Relaxed structures: In0.375Ga0.625As0.3125P0.6875/In0.25Ga0.75As on In0.25Al0.75As(001)

Each layer is strained to the substrate's lattice, and an alloy is one quasirandom cell.

Bulk In0.375Ga0.625As0.3125P0.6875, strained in its (001) plane (5 As, 10 Ga, 6 In and 11 P atoms), relaxed in r2SCAN+rVV10:
32
Lattice="8.1614 0 0 0 8.1614 0 0 0 11.138" pbc="T T T"
Ga 8.155 4.128 0.643
Ga 4.087 4.17 0.683
In 0.001 8.13 0.676
Ga 4.081 8.066 0.704
P 2.04 4.19 1.954
P 6.121 4.191 1.953
P 2.152 8.049 2.065
P 6.01 8.047 2.065
In 2.123 2.069 3.379
In 6.04 2.075 3.367
Ga 2.071 6.089 3.412
Ga 6.09 6.081 3.405
P 8.155 6.125 4.653
As 8.156 2.02 4.832
P 4.087 6.019 4.78
P 4.088 2.14 4.959
Ga 4.086 4.119 6.242
In 8.16 4.166 6.256
In 4.121 8.121 6.287
In 8.117 8.062 6.302
As 2.143 4.109 7.737
As 6.021 4.108 7.742
As 2.037 8.145 7.853
P 6.12 8.14 7.861
Ga 6.133 2.034 9.115
Ga 2.025 2.08 9.149
Ga 6.088 6.132 9.146
Ga 2.075 6.093 9.174
P 8.153 2.145 10.434
P 8.157 6.027 10.374
As 4.087 2.033 10.536
P 4.087 6.125 10.47

A superlattice of the two layers (30 As, 32 Ga, 16 In and 18 P atoms), relaxed in r2SCAN:
96
Lattice="8.1614 0 0 0 8.1614 0 0 0 33.9646" pbc="T T T"
Ga 4.107 4.134 0.711
Ga 8.127 4.135 0.692
Ga 4.118 8.102 0.696
In 8.134 8.13 0.726
P 2.043 4.187 1.963
P 6.113 4.191 2.016
P 2.167 8.054 2.051
P 5.999 8.053 2.121
In 2.124 2.065 3.394
In 6.042 2.076 3.425
Ga 2.083 6.095 3.418
Ga 6.081 6.086 3.451
P 0.004 6.127 4.67
P 4.079 6.022 4.817
As 0.008 2.019 4.866
P 4.077 2.14 4.993
Ga 4.08 4.12 6.274
In 0.004 4.17 6.285
In 4.115 8.123 6.324
In 8.124 8.056 6.329
As 2.144 4.111 7.772
As 6.021 4.109 7.769
As 2.035 8.146 7.887
P 6.125 8.14 7.885
Ga 6.134 2.031 9.146
Ga 2.025 2.08 9.181
Ga 2.075 6.095 9.207
Ga 6.09 6.136 9.173
P 8.159 6.023 10.404
P 8.156 2.147 10.462
P 4.086 6.133 10.5
As 4.085 2.024 10.566
Ga 8.157 4.126 11.817
Ga 4.087 4.17 11.832
In 0.012 8.13 11.833
Ga 4.077 8.062 11.894
P 2.059 4.185 13.119
P 6.107 4.189 13.104
P 6.034 8.041 13.225
P 2.134 8.046 13.257
In 6.043 2.072 14.511
In 2.128 2.077 14.565
Ga 2.072 6.07 14.593
Ga 6.099 6.073 14.561
P 8.142 6.015 15.842
P 4.112 6.088 15.948
As 8.142 2.135 16
P 4.114 2.049 16.127
Ga 4.118 4.113 17.341
Ga 8.12 4.16 17.335
Ga 4.127 8.115 17.317
In 8.121 8.073 17.334
As 2.036 4.119 18.639
As 2.144 8.13 18.71
As 6.119 4.106 18.816
As 6.025 8.142 18.885
In 2.049 2.063 20.224
Ga 6.104 2.057 20.25
In 2.061 6.103 20.295
Ga 6.094 6.108 20.261
As 8.071 2.04 21.735
As 8.047 6.122 21.731
As 4.163 2.051 21.757
As 4.192 6.11 21.772
Ga 4.128 4.087 23.132
Ga 8.106 4.092 23.123
Ga 8.108 8.15 23.124
Ga 4.13 8.153 23.135
As 2.046 4.164 24.436
As 2.035 8.074 24.454
As 6.123 0.004 24.586
As 6.107 4.077 24.569
Ga 2.056 6.107 25.936
In 2.057 2.048 25.955
Ga 6.108 2.052 25.957
Ga 6.111 6.11 25.953
As 8.152 6.039 27.314
As 8.053 2.128 27.391
As 4.099 6.132 27.381
As 4.192 2.028 27.458
Ga 4.128 4.092 28.789
Ga 8.099 4.096 28.814
Ga 4.143 8.15 28.841
In 8.103 8.149 28.846
As 2.046 4.062 30.077
As 2.141 0.025 30.21
As 6.093 4.092 30.296
As 6.027 0 30.429
In 2.067 6.082 31.693
In 2.076 2.089 31.772
Ga 6.076 2.085 31.788
Ga 6.082 6.087 31.751
As 8.076 6.04 33.144
As 8.068 2.139 33.229
As 4.156 6.101 33.235
As 4.167 2.056 33.342
